Relaxed structures: CoPb on amorphous Al2O3

The learned potential PET-MAD made the oxide and the electrode by melting and quenching. DFT then relaxed the atoms toward forces of 0.1 eV/Å.

A periodic stack of oxide and electrode (Al58Co30O87Pb29), relaxed in r2SCAN:
204
Lattice="10.5 0 0 0 10.5 0 0 0 27.6666" pbc="T T T"
Al 9.751 3.49 0.34
O 1.777 6.09 0.452
O 6.785 5.846 0.592
Al 0.131 6.511 0.611
O 1.036 3.377 0.985
O 4.147 1.842 1.093
O 8.942 2.047 1.123
O 3.978 4.757 1.127
O 9.696 5.104 1.238
O 6.539 0.352 1.329
O 6.388 3.365 1.293
O 2.348 9.729 1.269
Al 4.756 0.026 1.387
Al 9.815 0.514 1.509
Al 7.262 1.896 1.668
Al 7.133 9.156 1.669
O 0.134 7.866 1.807
Al 4.717 3.314 1.912
Al 2.674 5.701 1.882
O 5.353 8.762 1.86
O 0.731 1.192 2.223
O 8.811 9.765 2.299
Al 6.825 6.049 2.354
Al 1.684 8.511 2.356
O 2.947 7.332 2.605
O 7.65 7.611 2.558
Al 1.201 3.036 2.724
Al 2.294 0.518 2.804
Al 9.42 4.876 2.983
O 4.062 0.17 3.075
Al 9.29 8.065 3.079
O 1.97 4.797 3.243
O 7.7 4.759 3.201
Al 4.585 7.806 3.156
O 5.343 6.211 3.289
O 7.295 1.99 3.384
O 2.481 2.155 3.559
O 10.172 3.417 3.582
O 5.154 3.566 3.6
O 9.756 6.375 3.693
O 1.443 9.653 3.711
Al 6.942 3.543 4.287
Al 4.683 4.925 4.697
O 4.649 8.677 4.682
Al 4.736 10.455 4.734
O 9.527 0.748 4.817
Al 7.771 1.101 4.838
O 9.72 8.494 4.79
Al 9.932 2.501 5.14
Al 2.166 5.298 5.067
Al 0.206 9.916 5.057
O 6.343 0.291 5.235
O 3.631 6.328 5.216
Al 2.613 2.354 5.327
Al 9.918 6.782 5.416
O 8.194 2.79 5.482
O 3.3 3.956 5.494
O 6.233 4.677 5.546
O 3.459 0.805 5.744
O 0.977 2.571 5.849
O 0.891 6.057 5.861
Al 4.321 7.7 6.167
O 8.576 6.28 6.349
Al 6.937 6.013 6.392
O 0.977 10.051 6.553
O 5.747 7.066 6.899
Al 2.612 10.23 6.968
O 3.492 8.798 7.172
Pb 10.462 7.076 9.043
Pb 7.42 8.335 9.109
Pb 0.046 3.45 9.246
Pb 2.635 1.525 9.264
Pb 8.875 0.573 9.697
Pb 2.543 5.572 10.052
Pb 2.471 8.894 10.328
Pb 5.547 0.152 10.644
Pb 7.521 3.402 10.591
Co 0.764 0.594 11.036
Co 10.117 8.953 11.059
Pb 4.463 3.374 11.222
Pb 8.455 6.399 11.393
Pb 5.251 7.228 11.397
Co 1.619 2.876 11.55
Co 0.109 4.772 11.72
Co 7.886 9.332 11.842
Co 9.808 2.339 11.933
Co 2.932 0.871 12.035
Co 0.762 7.092 11.963
Co 7.48 1.123 12.52
Co 2.216 4.961 12.682
Co 9.688 0.069 12.766
Co 3.896 9.426 12.943
Co 2.826 7.257 12.99
Co 1.388 9.346 12.981
Co 8.715 4.101 13.154
Co 4.947 1.318 13.257
Co 9.672 8.237 13.343
Co 6.486 3.158 13.428
Co 1.004 1.375 13.485
Co 7.293 7.801 13.457
Co 6.109 9.79 13.478
Co 2.909 2.802 13.647
Co 6.82 5.561 13.671
Co 0.504 3.6 13.771
Co 9.12 1.994 14.181
Co 5.031 7.742 14.178
Co 2.851 0.394 14.421
Co 8.25 9.97 14.435
Pb 4.304 5.106 14.456
Pb 0.783 6.146 14.758
Co 6.915 1.309 14.871
Co 2.8 8.553 14.938
Pb 0.257 9.714 15.641
Pb 8.341 7.103 15.698
Pb 4.514 2.084 15.846
Pb 7.839 3.966 15.829
Pb 0.955 2.398 16.287
Pb 6.086 9.562 16.393
Pb 4.256 7.072 17.007
Pb 8.547 1.112 17.236
Pb 2.959 10.229 17.322
Pb 3.061 4.206 17.732
Pb 1.216 7.167 17.751
Pb 9.86 4.568 18.193
Pb 8.839 8.553 18.347
Pb 6.011 2.983 18.4
Pb 6.961 5.998 18.499
O 2.204 3.867 20.369
O 3.494 8.667 20.825
O 6.847 5.109 20.95
Al 8.481 4.383 21.014
O 6.527 10.184 21.113
O 8.022 2.609 21.288
Al 2.237 5.34 21.279
O 9.121 8.3 21.26
Al 1.406 2.72 21.387
O 1.316 6.901 21.427
O 10.301 3.56 21.464
Al 4.947 9.284 21.477
O 0.441 1.175 21.649
O 6.007 7.762 21.554
Al 7.526 8.754 21.663
Al 6.916 1.306 21.84
O 3.884 5.671 21.811
Al 5.625 6.022 21.77
Al 10.139 7.19 22.101
Al 2.552 8.081 22.141
Al 9.458 2.017 22.222
O 9.301 5.618 22.192
O 5.557 1.988 22.565
O 2.53 1.934 22.664
O 8.375 0.666 22.806
O 1.498 9.283 22.908
Al 1.441 0.538 22.963
O 1.658 4.768 22.964
O 4.393 9.993 22.955
Al 10.38 4.513 23.168
Al 4.111 2.215 23.44
O 7.508 8.697 23.45
O 6.005 5.962 23.564
O 3.097 7.262 23.648
O 9.891 2.88 23.734
Al 3.168 5.411 23.738
O 4.278 3.942 23.904
O 10.368 7.465 23.93
Al 6.453 7.544 24.242
Al 8.203 10.177 24.263
Al 5.883 4.429 24.496
Al 0.732 8.977 24.546
O 0.663 0.344 24.563
O 7.269 3.332 24.559
Al 4.966 10.184 24.555
O 9.708 5.056 24.822
O 6.625 0.189 24.906
O 4.181 1.259 24.995
O 5.105 8.433 24.995
Al 9.306 6.7 25.219
Al 9.085 3.392 25.259
O 9.353 9.268 25.289
Al 7.028 1.795 25.455
O 3.038 5.752 25.499
Al 3.53 7.517 25.467
O 8.745 1.395 25.55
O 7.492 6.95 25.57
O 2.15 8.776 25.862
Al 10.443 0.97 26.095
O 5.592 4.799 26.208
O 0.091 2.846 26.427
O 3.296 3.306 26.691
Al 4.356 1.779 26.82
O 6.054 2.304 26.759
O 1.693 1.003 26.88
O 8.385 3.889 26.901
Al 3.912 5.143 26.925
O 9.861 7.259 26.863
O 4.567 7.008 26.991
Al 9.058 8.879 26.986
Al 6.375 7.134 27.099
Al 1.741 2.743 27.182
Al 2.531 9.983 27.182
O 4.247 10.43 27.234
Al 6.719 4.139 27.411
O 9.956 10.317 27.528
O 7.437 8.572 27.636

A periodic stack of oxide and electrode (Al58Co30O87Pb29), relaxed in r2SCAN:
204
Lattice="10.5 0 0 0 10.5 0 0 0 28.2015" pbc="T T T"
O 5.915 3.403 0.087
Al 2.603 5.697 0.134
O 8.73 4.419 0.215
Al 0.05 0.343 0.293
Al 5.495 1.686 0.339
O 6.178 5.889 0.28
O 3.724 1.242 0.493
O 2.659 4.01 0.531
O 1.458 9.706 0.696
Al 3.29 9.991 0.657
O 0.75 5.943 0.833
Al 2.422 2.401 0.871
Al 0.87 7.781 0.911
Al 7.103 4.535 0.992
Al 5.414 7.444 1.033
O 9.53 8.18 1.14
Al 9.864 5.12 1.392
O 3.826 6.491 1.417
O 4.67 9.261 1.524
O 9.881 0.989 1.796
O 5.955 1.276 1.993
O 8.568 6.034 2.215
O 7.779 9.617 2.425
O 6.363 7.485 2.5
O 1.666 7.677 2.548
Al 6.016 10.029 2.538
O 1.991 2.142 2.597
O 7.088 3.978 2.643
O 10.435 3.959 2.573
Al 8.212 7.847 2.584
Al 0.218 2.235 2.777
Al 3.013 6.453 3.022
Al 8.923 0.277 3.256
Al 6.332 2.527 3.377
O 2.38 4.878 3.59
Al 7.79 5.374 3.73
O 7.557 1.301 3.915
O 4.596 2.82 3.909
Al 0.781 8.229 3.946
Al 2.763 3.061 4.033
O 9.897 9.327 4.069
O 5.604 9.435 4.142
O 10.067 1.429 4.169
Al 0.527 4.824 4.172
O 8.036 7.271 4.319
Al 5.818 7.52 4.268
O 3.946 7.241 4.379
O 6.132 5.706 4.5
O 9.189 4.75 4.659
O 0.589 6.61 4.696
O 1.942 9.143 4.887
O 1.115 3.303 5.004
O 6.72 3.166 5.279
O 3.109 1.659 5.459
Al 7.63 1.596 5.727
Al 0.073 2.033 5.731
Al 4.793 2.378 5.712
Al 2.435 0.09 5.843
Al 3.092 8.029 5.757
Al 6.094 4.713 5.949
Al 9.816 9.713 5.917
Al 5.605 9.763 5.882
O 8.354 0.04 6.134
Al 7.931 7.305 6.106
O 6.327 8.107 6.122
O 5.87 0.992 6.172
O 0.701 0.426 6.337
Al 9.015 4.466 6.414
O 3.87 9.546 6.365
O 9.068 2.667 6.455
Al 0.482 6.747 6.549
O 4.674 3.929 6.588
O 9.586 8.011 6.557
O 7.567 5.553 6.682
O 2.085 7.259 6.895
O 10.347 5.271 7.114
Pb 3.15 3.739 8.734
Pb 5.564 1.767 9.515
Pb 0.841 10.255 9.983
Pb 10.493 2.865 10.087
Pb 3.167 8.003 10.227
Pb 8.256 0.388 10.569
Pb 4.92 5.456 10.591
Pb 0.594 6.009 10.695
Pb 7.857 4.445 10.798
Pb 6.056 8.731 11.284
Pb 3.537 0.505 11.585
Pb 2.449 3.869 12.055
Pb 5.978 2.454 12.468
Pb 8.639 7.116 12.451
Co 9.851 4.219 12.748
Pb 1.135 8.683 12.671
Co 3.301 6.456 12.795
Pb 0.426 1.479 12.989
Co 5.837 6.504 12.994
Co 4.041 8.673 13.372
Co 0.983 5.999 13.61
Co 4.646 4.532 13.68
Co 7.238 4.555 13.745
Pb 7.934 0.33 13.765
Co 3.387 2.214 14.024
Co 4.982 0.336 14.119
Co 6.266 8.67 14.245
Co 8.847 2.91 14.545
Co 2.641 10.393 14.458
Co 0.934 3.859 14.646
Co 9.404 5.404 14.697
Co 4.649 6.886 14.912
Co 2.317 7.685 14.901
Co 2.82 5.313 14.954
Co 7.193 6.502 15.041
Co 6.093 2.406 15.171
Pb 9.549 8.466 15.401
Co 5.483 4.841 15.774
Co 4.193 9.04 15.808
Co 3.72 3.301 16.011
Co 0.722 6.224 16.04
Co 6.226 10.36 16.038
Co 7.65 4.152 16.112
Co 4.015 0.932 16.222
Pb 1.214 1.625 16.328
Co 9.994 4.007 16.553
Co 6.165 7.895 16.586
Co 8.78 6.234 16.818
Co 1.806 4.33 16.929
Pb 8.524 1.334 17.091
Pb 1.8 9.172 17.328
Pb 3.498 6.374 17.639
Pb 5.728 2.45 17.945
Pb 6.553 5.692 18.283
Pb 8.066 8.674 18.327
Pb 4.872 9.734 18.497
Pb 0.275 6.334 18.71
Pb 2.719 2.661 18.855
Pb 9.017 3.738 19.074
O 0.268 2.173 20.723
O 3.168 8.277 20.856
O 6.178 6.821 21.158
O 0.299 9.601 21.439
Al 10.114 0.794 21.511
O 5.732 3.421 21.463
O 1.474 4.665 21.492
Al 4.529 7.527 21.604
Al 5.744 5.105 21.712
Al 0.253 5.953 21.846
Al 1.822 8.762 21.799
O 9.277 7.091 21.897
O 8.59 0.052 21.977
O 4.103 5.703 21.997
Al 0.491 3.148 22.224
Al 7.537 6.945 22.315
Al 9.286 8.943 22.428
Al 2.93 4.392 22.554
O 1.369 7.176 22.573
O 6.302 0.759 22.885
Al 5.728 2.417 22.889
O 4.962 8.716 22.853
O 9.868 1.845 23.046
O 2.088 2.789 22.965
O 10.181 4.679 23.102
O 6.914 5.486 23.114
O 7.643 8.457 23.141
O 2.216 9.647 23.3
Al 8.131 1.271 23.366
O 4.347 3.277 23.738
Al 6.473 9.662 23.721
O 7.252 2.853 23.801
O 10.095 9.159 24.029
Al 3.909 9.395 24.108
O 2.721 5.223 24.189
Al 2.017 6.801 24.159
Al 2.959 1.982 24.305
O 3.907 0.583 24.515
Al 7.104 4.43 24.515
Al 0.997 10.188 24.472
O 7.849 0.206 24.827
Al 10.193 5.021 24.801
O 0.462 6.602 25.045
O 3.109 7.913 24.979
O 1.273 1.286 25.074
O 5.563 9.194 25.19
Al 3.876 4.387 25.268
O 8.53 4.877 25.456
Al 10.145 8.139 25.482
O 5.71 4.557 25.638
O 2.933 2.989 25.855
O 1.02 9.215 26.024
O 0.235 3.906 26.129
Al 1.311 2.506 26.328
Al 7.922 0.738 26.49
Al 2.522 8.451 26.535
O 8.935 7.727 26.572
O 8.502 2.281 26.722
Al 9.064 3.829 26.799
O 3.74 5.417 26.879
Al 5.567 9.503 26.87
O 6.254 0.612 27.309
Al 5.324 4.848 27.345
O 3.822 9.382 27.269
O 9.061 10.278 27.591
O 2.059 7.374 27.777
Al 8.426 8.602 27.934
O 1.061 1.782 27.966
O 6.568 8.486 28.008

A periodic stack of oxide and electrode (Al58Co30O87Pb29), relaxed in r2SCAN:
204
Lattice="10.5 0 0 0 10.5 0 0 0 27.9922" pbc="T T T"
O 4.228 5.037 0.038
O 4.899 2.099 0.069
O 10.438 7.083 0.248
O 6.18 10.048 0.247
O 7.058 3.821 0.3
Al 6.072 8.334 0.418
Al 5.373 3.781 0.541
O 0.675 1.368 0.675
Al 0.879 3.129 0.882
O 7.771 7.839 0.864
Al 2.731 5.019 1.019
Al 5.98 1.004 1.083
O 0.767 9.27 1.217
O 4.64 8.055 1.363
Al 8.186 3.276 1.475
O 7.666 1.522 1.679
O 2.482 3.364 1.702
O 9.938 3.648 1.769
O 1.942 6.291 1.964
Al 0.555 7.555 1.964
Al 1.068 0.284 2.071
O 5.045 3.807 2.342
O 4.999 1.171 2.576
O 6.348 6.561 2.743
O 9.511 6.644 2.659
Al 7.915 7.458 2.679
O 2.575 0.748 2.814
Al 3.628 2.526 2.782
Al 8.363 0.406 2.873
O 7.891 4.308 2.873
Al 4.816 7.472 2.966
O 10.136 0.397 3.078
O 7.769 9.241 3.138
Al 6.241 4.84 3.197
Al 9.619 4.905 3.275
Al 4.054 0.013 3.515
O 1.152 7.886 3.735
O 3.91 6.172 3.761
Al 2.09 6.278 3.794
O 0.774 5.03 4.049
O 4.619 8.918 4.027
O 3.072 3.088 4.421
O 8.165 1.009 4.506
O 7.811 7.298 4.766
Al 10.135 0.541 4.88
O 6.292 4.87 4.926
Al 7.823 9.023 4.961
O 4.047 0.748 5.098
O 0.109 2.212 5.103
O 9.088 4.746 5.155
Al 0.443 8.489 5.306
O 9.443 9.472 5.384
O 1.229 10.153 5.475
Al 1.621 3 5.561
Al 4.09 5.886 5.637
O 2.34 6.087 5.633
Al 7.704 5.807 5.661
Al 4.113 2.469 5.818
Al 0.624 5.622 5.85
Al 4.958 8.895 5.917
O 6.58 9.878 5.926
Al 7.217 1.179 5.99
Al 9.527 3.272 6.139
O 5.131 7.18 6.116
Al 2.724 0.205 6.234
O 5.872 2.324 6.166
O 10.462 7.137 6.25
Al 6.088 4.07 6.545
O 4.329 4.274 6.46
O 2.572 1.951 6.672
O 0.615 4.048 6.653
O 8.436 2.134 6.835
O 3.651 9.442 6.922
O 7.308 5.093 7.216
Pb 6.624 7.544 8.96
Pb 4.668 1.095 9.543
Pb 0.668 1.45 9.564
Pb 9.751 8.433 9.618
Pb 2.346 9.208 9.651
Pb 7.806 0.444 9.914
Pb 0.988 5.747 10.398
Pb 6.376 3.614 10.71
Pb 4.231 5.928 10.87
Pb 2.759 3.119 11.217
Pb 5.203 8.887 11.349
Pb 8.112 6.246 11.379
Pb 9.346 3.02 11.48
Co 2.459 7.866 11.971
Co 0.101 7.571 12.388
Pb 1.245 0.201 12.464
Pb 8.383 9.381 12.541
Pb 5.106 1.342 12.647
Co 10.029 5.321 12.968
Co 1.823 5.89 13.223
Co 1.226 3.591 13.419
Co 3.548 9.5 13.525
Co 7.317 2.87 13.558
Co 3.928 6.991 13.618
Co 9.025 1.183 13.738
Pb 5.852 5.178 13.823
Co 1.607 8.167 14.1
Co 2.772 1.871 14.338
Co 9.554 3.388 14.31
Co 3.349 4.335 14.333
Co 9.361 7.652 14.491
Co 10.341 9.879 14.637
Co 8.337 5.397 14.67
Co 6.812 0.927 14.816
Pb 6.034 8.446 14.827
Co 5.074 2.68 15.015
Co 0.273 5.837 15.113
Co 4.408 0.349 15.33
Co 0.572 1.759 15.282
Co 2.581 6.286 15.501
Co 2.009 10.266 15.48
Co 3.439 8.441 15.646
Co 8.21 9.698 15.601
Co 7.198 3.572 15.823
Co 1.536 3.914 15.793
Co 8.753 1.766 16.042
Co 0.723 8.031 16.196
Co 9.54 4.143 16.448
Pb 4.362 4.424 17.152
Pb 8.788 6.736 17.163
Pb 6.246 1.29 17.433
Pb 2.96 1.681 17.384
Pb 10.106 10.274 17.51
Pb 4.921 7.34 17.71
Pb 1.325 5.812 17.941
Pb 2.447 9.08 18.167
Pb 0.149 2.72 18.37
Pb 7.514 3.975 18.446
Pb 7.318 9.085 18.409
O 3.594 7.314 20.896
O 5.493 9.831 21.028
O 9.275 2.613 21.085
O 2.006 4.613 21.094
Al 2.323 6.258 21.358
Al 7.851 3.412 21.464
O 0.684 7.162 21.454
O 6.286 2.361 21.595
Al 4.296 8.729 21.622
O 1.217 1.803 21.743
O 8.074 5.302 21.7
O 2.728 9.701 21.767
Al 6.386 0.522 21.895
O 10.429 10.076 21.929
Al 9.418 6.534 21.978
Al 1.165 8.839 21.98
Al 9.98 1.395 22.071
Al 2.028 3.307 22.14
O 3.575 2.296 22.153
O 8.502 7.941 22.223
O 8.103 0.446 22.261
Al 2.541 0.825 22.388
Al 5.044 3.145 22.577
O 5.189 4.944 22.635
Al 8.926 9.492 22.727
Al 6.93 5.234 23.087
O 2.654 6.238 23.197
O 4.717 8.154 23.329
O 7.573 3.588 23.408
O 5.625 0.291 23.519
O 10.031 5.994 23.561
Al 4.424 6.357 23.682
O 1.128 8.45 23.732
O 10.076 2.071 23.814
O 1.932 0.54 24.04
O 2.016 3.458 23.972
Al 1.159 6.713 23.987
O 6.448 6.338 24.326
O 4.968 2.915 24.401
O 9.405 9.734 24.436
Al 8.65 2.772 24.6
Al 5.099 9.377 24.715
Al 5.856 1.437 24.838
Al 1.201 2.004 24.849
Al 0.698 9.855 24.817
Al 3.451 3.701 25.056
O 7.603 1.399 25.319
O 4.006 5.421 25.295
Al 9.583 5.643 25.272
O 6.858 9.062 25.342
O 9.169 4.043 25.644
O 0.773 6.125 25.622
Al 6.974 7.312 25.654
Al 8.262 10.203 25.7
O 4.798 0.437 25.802
O 4.071 8.321 25.823
O 0.405 0.884 25.994
O 8.637 6.955 26.133
O 2.769 2.478 26.151
O 1.123 8.988 26.334
Al 4.265 6.455 26.773
Al 2.775 8.783 26.916
Al 3.727 1.204 26.971
O 5.924 7.077 27.062
O 9.178 9.678 27.174
Al 1.121 6.248 27.296
O 2.69 7.035 27.448
Al 0.577 10.377 27.479
Al 9.047 7.95 27.637
O 2.749 10.408 27.612
O 1.351 4.602 27.9

A periodic stack of oxide and electrode (Al58Co30O87Pb29), relaxed in r2SCAN:
204
Lattice="10.5 0 0 0 10.5 0 0 0 28.7973" pbc="T T T"
Al 4.039 1.139 0.134
O 4.916 2.683 0.139
Al 9.598 5.124 0.304
O 6.015 7.387 0.272
Al 2.4 5.363 0.373
O 5.407 10.318 0.44
Al 4.774 8.674 0.529
O 9.025 3.421 0.581
Al 10.148 9.443 0.639
Al 6.556 3.051 0.672
O 0.741 4.911 0.839
O 1.53 9.456 0.827
Al 7.123 10.352 0.847
O 10.171 0.675 0.909
O 7.468 1.558 0.881
O 8.522 6.259 0.895
O 2.559 6.993 1.045
Al 1.549 0.708 1.389
Al 6.926 6.287 1.429
O 6.116 4.641 1.536
Al 9.22 1.959 1.669
O 3.365 1.166 1.946
O 2.901 4.414 1.916
O 9.806 8.574 2.119
O 4.3 8.761 2.234
O 0.668 2.373 2.358
Al 1.19 4.077 2.402
Al 4.559 4.585 2.512
O 7.116 9.579 2.508
Al 3.204 7.416 2.632
O 4.515 6.258 3.084
O 7.195 6.998 3.07
Al 8.352 8.392 3.119
O 8.472 1.851 3.224
O 1.171 10.476 3.184
Al 0.527 8.857 3.392
Al 5.486 9.534 3.378
Al 4.017 1.837 3.452
O 4.862 3.392 3.73
O 1.871 7.724 3.746
O 5.441 0.763 3.773
O 0.464 4.614 3.841
Al 0.983 1.533 3.94
Al 5.813 6.81 4.227
Al 7.202 1.272 4.256
O 2.526 2.335 4.396
O 9.575 8.487 4.461
O 5.411 8.406 4.667
O 6.171 5.459 5.261
O 7.803 10.493 5.267
O 0.072 1.187 5.361
O 6.886 2.539 5.442
O 2.72 5.538 5.351
Al 0.052 4.856 5.493
Al 1.939 7.077 5.499
Al 2.693 3.814 5.597
Al 5.629 3.779 5.7
O 8.918 4.473 6.021
O 0.265 6.562 5.957
Al 9.542 7.858 6.132
Al 9.214 0.285 6.153
O 4.129 3.334 6.41
O 1.061 3.603 6.393
O 2.086 8.557 6.378
Al 7.517 5.571 6.488
O 8.028 7.182 6.527
Al 8.032 3.061 6.696
Al 0.471 2.026 6.913
O 10.015 9.396 6.954
O 9.169 1.827 7.239
O 6.788 4.164 7.314
Al 1.285 9.585 7.52
Pb 5.242 9.413 7.612
O 1.481 0.842 7.663
Pb 3.848 1.767 8.459
Pb 2.386 5.288 9.458
Pb 9.755 5.913 9.617
Pb 2.972 8.438 9.656
Pb 6.541 7.212 9.97
Pb 6.859 10.452 10.066
Pb 10.042 9.161 10.454
Co 3.131 3.058 10.696
Pb 0.552 2.716 11.078
Pb 5.232 4.383 11.317
Pb 3.562 0.608 11.384
Co 1.055 6.989 11.485
Co 3.581 6.744 11.729
Pb 8.323 4.104 11.87
Co 5.073 8.908 11.892
Co 9.023 6.818 12.081
Co 7.58 8.708 12.154
Co 2.453 4.694 12.261
Co 2.323 8.845 12.341
Co 0.244 5.206 12.722
Co 5.991 6.717 12.68
Pb 6.94 1.017 12.914
Pb 0.314 0.249 13.137
Co 10.429 7.969 13.592
Co 1.945 6.73 13.676
Co 4.084 7.753 13.725
Co 4.075 10.169 13.834
Co 4.067 5.306 13.908
Pb 3.018 2.486 14.005
Co 6.155 8.957 13.99
Co 7.888 7.215 14.118
Co 8.547 9.467 14.385
Pb 10.013 3.049 14.596
Pb 6.443 4.069 14.578
Co 9.758 5.908 14.694
Co 2.213 8.966 14.682
Co 1.63 4.797 14.799
Co 5.702 6.705 15.106
Co 0.185 9.477 15.597
Co 3.279 6.595 15.8
Pb 5.563 0.784 15.889
Co 0.973 7.096 15.886
Co 4.475 8.727 15.879
Co 9.159 7.796 16.116
Co 7.761 5.961 16.197
Co 6.858 8.514 16.177
Pb 8.63 0.19 17.033
Co 2.445 8.658 16.976
Pb 2.575 3.815 17.05
Pb 1.525 0.712 17.279
Pb 7.56 3.255 17.498
Pb 10.137 5.151 17.52
Pb 5.478 5.756 17.685
Pb 0.137 8.482 18.441
Pb 4.741 2.277 18.542
Pb 4.516 9.569 18.5
Pb 2.634 6.514 18.689
Pb 7.51 8.011 18.763
O 9.42 5.415 20.623
Al 10.255 4.17 21.494
Al 10.146 6.708 21.523
O 0.715 8.04 21.493
O 0.696 2.654 21.553
O 3.893 3.566 21.613
O 9.336 0.218 21.886
Al 2.505 2.561 22.094
O 2.665 0.848 22.233
O 0.816 5.38 22.23
O 6.617 5.398 22.267
Al 9.891 1.72 22.438
O 8.912 3.32 22.43
Al 5.023 4.527 22.501
O 8.768 7.592 22.472
Al 9.262 9.32 22.877
Al 1.544 8.295 22.963
O 4 5.891 23.132
O 3.223 8.814 23.058
Al 7.604 4.195 23.205
Al 7.34 6.787 23.166
Al 2.244 5.314 23.333
Al 3.583 0.116 23.474
O 6.093 3.374 23.642
O 2.198 3.536 23.598
O 6.09 7.842 23.814
O 0.318 9.244 23.843
Al 4.271 7.575 23.893
O 1.718 6.868 24.07
O 9.934 1.644 24.235
O 8.064 9.75 24.156
O 3.952 1.706 24.305
O 8.082 5.55 24.348
O 4.721 9.872 24.661
Al 6.444 9.471 24.844
Al 5.556 2.166 24.903
Al 3.053 3.163 25.142
Al 8.65 0.747 25.292
O 6.858 1.05 25.316
O 0.056 4.685 25.285
Al 0.089 2.877 25.402
O 2.744 5.01 25.478
O 3.85 7.593 25.618
Al 0.348 9.024 25.58
Al 1.221 6.08 25.664
O 10.324 7.265 25.741
Al 9.098 5.91 25.837
O 1.69 2.278 25.982
O 4.662 3.22 26.04
O 1.81 9.753 26.248
O 9.435 9.886 26.268
O 9.214 2.254 26.443
Al 4.168 9.288 26.405
O 6.017 8.847 26.539
Al 3.638 6.103 26.646
O 8.015 7.161 26.745
O 5.439 5.796 26.809
Al 2.232 0.845 26.936
O 3.968 0.492 27.109
Al 6.334 7.229 27.231
O 1.932 6.579 27.33
O 9.259 4.931 27.365
Al 8.945 8.534 27.358
Al 5.109 4.028 27.526
Al 8.559 3.328 27.616
O 6.867 3.641 27.803
O 3.637 8.511 28.019
O 3.623 4.868 28.067
O 0.024 8.265 28.132
Al 1.878 8.107 28.462
O 2.193 1.359 28.612
O 8.316 9.414 28.763
